Relaxed crystal structures

Al8OsW11O48 (P2), relaxed in r2SCAN:
{"group": "P2", "cell": {"a": 12.684, "b": 9.118, "c": 9.012, "beta": 89.61}, "sites": [["Os", "1a", 0, 0.5224, 0], ["W", "1d", 0.5, 0.9789, 0.5], ["W", "1b", 0, 0.4704, 0.5], ["W", "1c", 0.5, 0.0217, 0], ["W", "2e", 0.1451, 0.1053, 0.1325], ["W", "2e", 0.3555, 0.3967, 0.634], ["W", "2e", 0.8577, 0.8914, 0.362], ["W", "2e", 0.6448, 0.6016, 0.8677], ["Al", "2e", 0.1202, 0.2459, 0.7847], ["Al", "2e", 0.3805, 0.25, 0.2848], ["Al", "2e", 0.882, 0.7459, 0.7272], ["Al", "2e", 0.6177, 0.7493, 0.2155], ["O", "2e", 0.02, 0.1782, 0.1806], ["O", "2e", 0.4789, 0.3177, 0.6775], ["O", "2e", 0.9762, 0.8099, 0.296], ["O", "2e", 0.5218, 0.6805, 0.8227], ["O", "2e", 0.0721, 0.3627, 0.6277], ["O", "2e", 0.4358, 0.1329, 0.1332], ["O", "2e", 0.9143, 0.6488, 0.9126], ["O", "2e", 0.5617, 0.8662, 0.3664], ["O", "2e", 0.0959, 0.3927, 0.9403], ["O", "2e", 0.4024, 0.0917, 0.4179], ["O", "2e", 0.9134, 0.5816, 0.6061], ["O", "2e", 0.5961, 0.9078, 0.0831], ["O", "2e", 0.1392, 0.0853, 0.6555], ["O", "2e", 0.3625, 0.4091, 0.1561], ["O", "2e", 0.8541, 0.9138, 0.8379], ["O", "2e", 0.6376, 0.5895, 0.3433], ["O", "2e", 0.1709, 0.1304, 0.9405], ["O", "2e", 0.3296, 0.3633, 0.4442], ["O", "2e", 0.8437, 0.8495, 0.5527], ["O", "2e", 0.6698, 0.6361, 0.0575], ["O", "2e", 0.2441, 0.1869, 0.2426], ["O", "2e", 0.2556, 0.3192, 0.7484], ["O", "2e", 0.7519, 0.818, 0.2597], ["O", "2e", 0.7443, 0.6791, 0.7527]]}

Al8OsW11O48 (P1), relaxed in r2SCAN0:
{"group": "P1", "cell": {"a": 12.514, "b": 9.016, "c": 9.078, "alpha": 89.82, "beta": 89.1, "gamma": 91}, "sites": [["Os", "1a", 0.1405, 0.1141, 0.3886], ["Al", "1a", 0.1152, 0.2499, 0.027], ["Al", "1a", 0.3738, 0.2438, 0.5418], ["Al", "1a", 0.8864, 0.2627, 0.4673], ["Al", "1a", 0.6148, 0.25, 0.9676], ["Al", "1a", 0.8828, 0.7545, 0.965], ["Al", "1a", 0.6214, 0.749, 0.4638], ["Al", "1a", 0.1259, 0.7567, 0.5229], ["Al", "1a", 0.3791, 0.7443, 0.0365], ["W", "1a", -0.0003, 0.5355, 0.2494], ["W", "1a", 0.5012, 0.97, 0.7504], ["W", "1a", 0.0071, 0.4762, 0.7477], ["W", "1a", 0.4908, 0.023, 0.2545], ["W", "1a", 0.3519, 0.3888, 0.8937], ["W", "1a", 0.8561, 0.1101, 0.1065], ["W", "1a", 0.6442, 0.3908, 0.6149], ["W", "1a", 0.863, 0.8972, 0.6052], ["W", "1a", 0.645, 0.6076, 0.1121], ["W", "1a", 0.149, 0.8975, 0.8822], ["W", "1a", 0.356, 0.5977, 0.3846], ["O", "1a", 0.0392, 0.2397, 0.4325], ["O", "1a", 0.1251, 0.1243, 0.1971], ["O", "1a", 0.232, 0.1701, 0.5217], ["O", "1a", 0.161, 0.9228, 0.4019], ["O", "1a", 0.9722, 0.1828, 0.022], ["O", "1a", 0.256, 0.3165, 1.0204], ["O", "1a", 0.0861, 0.3662, 0.8617], ["O", "1a", 0.0762, 0.4092, 0.1474], ["O", "1a", 0.1564, 0.0899, 0.9104], ["O", "1a", 0.4751, 0.3101, 0.9329], ["O", "1a", 0.5167, 0.3206, 0.5707], ["O", "1a", 0.9828, 0.8157, 0.5466], ["O", "1a", 0.5228, 0.6884, 0.0695], ["O", "1a", 0.0218, 0.833, 0.9359], ["O", "1a", 0.4847, 0.6637, 0.4254], ["O", "1a", 0.4214, 0.138, 0.3778], ["O", "1a", 0.9253, 0.3668, 0.635], ["O", "1a", 0.5588, 0.1308, 0.121], ["O", "1a", 0.9305, 0.6513, 0.1304], ["O", "1a", 0.5657, 0.8501, 0.6269], ["O", "1a", 0.0845, 0.6445, 0.3595], ["O", "1a", 0.432, 0.8659, 0.885], ["O", "1a", 0.408, 0.0797, 0.6591], ["O", "1a", 0.9027, 0.4378, 0.3559], ["O", "1a", 0.5957, 0.088, 0.8343], ["O", "1a", 0.9221, 0.59, 0.851], ["O", "1a", 0.5846, 0.9152, 0.3473], ["O", "1a", 0.0942, 0.5898, 0.6425], ["O", "1a", 0.3981, 0.9032, 0.1701], ["O", "1a", 0.3456, 0.4066, 0.4234], ["O", "1a", 0.8776, 0.0894, 0.5788], ["O", "1a", 0.6325, 0.4139, 0.0933], ["O", "1a", 0.8508, 0.9166, 0.0846], ["O", "1a", 0.6501, 0.5825, 0.5798], ["O", "1a", 0.3636, 0.5827, 0.9096], ["O", "1a", 0.3247, 0.3452, 0.7095], ["O", "1a", 0.8555, 0.1554, 0.2956], ["O", "1a", 0.6643, 0.3636, 0.8047], ["O", "1a", 0.8418, 0.858, 0.7935], ["O", "1a", 0.6741, 0.6516, 0.2957], ["O", "1a", 0.1656, 0.8621, 0.6927], ["O", "1a", 0.3329, 0.6252, 0.1956], ["O", "1a", 0.7492, 0.1893, 0.0141], ["O", "1a", 0.7422, 0.3004, 0.5082], ["O", "1a", 0.7564, 0.8282, 0.5006], ["O", "1a", 0.7457, 0.6783, -0.0073], ["O", "1a", 0.2428, 0.8048, 0.9903], ["O", "1a", 0.2649, 0.695, 0.4946]]}

Al8OsW11O48 (P1), relaxed in r2SCAN:
{"group": "P1", "cell": {"a": 12.56, "b": 9.057, "c": 9.116, "alpha": 89.89, "beta": 88.91, "gamma": 91.11}, "sites": [["Os", "1a", 0.1397, 0.1152, 0.3889], ["Al", "1a", 0.1151, 0.2492, 0.0258], ["Al", "1a", 0.3731, 0.2441, 0.5426], ["Al", "1a", 0.8869, 0.264, 0.4681], ["Al", "1a", 0.6145, 0.2499, 0.9678], ["Al", "1a", 0.8828, 0.7556, 0.966], ["Al", "1a", 0.6221, 0.7487, 0.4637], ["Al", "1a", 0.1267, 0.7562, 0.5215], ["Al", "1a", 0.3792, 0.7443, 0.0368], ["W", "1a", 0.9988, 0.5366, 0.2498], ["W", "1a", 0.5017, 0.9703, 0.7504], ["W", "1a", 0.0089, 0.4759, 0.7474], ["W", "1a", 0.4897, 0.0224, 0.2549], ["W", "1a", 0.3518, 0.3886, 0.8952], ["W", "1a", 0.8561, 0.1109, 0.1054], ["W", "1a", 0.6442, 0.3908, 0.6153], ["W", "1a", 0.8642, 0.8972, 0.6044], ["W", "1a", 0.645, 0.608, 0.1116], ["W", "1a", 0.1496, 0.8974, 0.8829], ["W", "1a", 0.3565, 0.5972, 0.3842], ["O", "1a", 0.0401, 0.2454, 0.4331], ["O", "1a", 0.1221, 0.1247, 0.1967], ["O", "1a", 0.2312, 0.169, 0.5243], ["O", "1a", 0.1609, 0.9229, 0.4003], ["O", "1a", 0.9732, 0.1778, 0.0161], ["O", "1a", 0.255, 0.3205, 0.0247], ["O", "1a", 0.0883, 0.3631, 0.8585], ["O", "1a", 0.0714, 0.4082, 0.1437], ["O", "1a", 0.1619, 0.0903, 0.9113], ["O", "1a", 0.474, 0.3057, 0.9337], ["O", "1a", 0.5153, 0.3234, 0.5712], ["O", "1a", 0.9829, 0.8117, 0.544], ["O", "1a", 0.5237, 0.6929, 0.0695], ["O", "1a", 0.0209, 0.8388, 0.9395], ["O", "1a", 0.4868, 0.6595, 0.4244], ["O", "1a", 0.4208, 0.1413, 0.3764], ["O", "1a", 0.9233, 0.3682, 0.637], ["O", "1a", 0.5597, 0.1271, 0.1193], ["O", "1a", 0.9293, 0.6558, 0.1338], ["O", "1a", 0.5652, 0.846, 0.6289], ["O", "1a", 0.0879, 0.6431, 0.3573], ["O", "1a", 0.4308, 0.8697, 0.8874], ["O", "1a", 0.4089, 0.0794, 0.6569], ["O", "1a", 0.9011, 0.4411, 0.3591], ["O", "1a", 0.5981, 0.0887, 0.8318], ["O", "1a", 0.9266, 0.5916, 0.8544], ["O", "1a", 0.5828, 0.915, 0.3501], ["O", "1a", 0.0968, 0.5879, 0.6399], ["O", "1a", 0.3952, 0.9021, 0.1729], ["O", "1a", 0.3425, 0.4065, 0.4254], ["O", "1a", 0.8811, 0.0899, 0.5786], ["O", "1a", 0.629, 0.4135, 0.0956], ["O", "1a", 0.8458, 0.9167, 0.0847], ["O", "1a", 0.6534, 0.5826, 0.5783], ["O", "1a", 0.3671, 0.5832, 0.908], ["O", "1a", 0.323, 0.3434, 0.7113], ["O", "1a", 0.8577, 0.1578, 0.2948], ["O", "1a", 0.6633, 0.3661, 0.8063], ["O", "1a", 0.8423, 0.857, 0.7932], ["O", "1a", 0.6764, 0.6541, 0.2946], ["O", "1a", 0.1642, 0.8619, 0.6922], ["O", "1a", 0.3337, 0.6224, 0.1942], ["O", "1a", 0.7499, 0.194, 0.0141], ["O", "1a", 0.7417, 0.2965, 0.5092], ["O", "1a", 0.7562, 0.8314, 0.4996], ["O", "1a", 0.7466, 0.6742, 0.9894], ["O", "1a", 0.2419, 0.8001, 0.99], ["O", "1a", 0.2671, 0.6995, 0.4943]]}
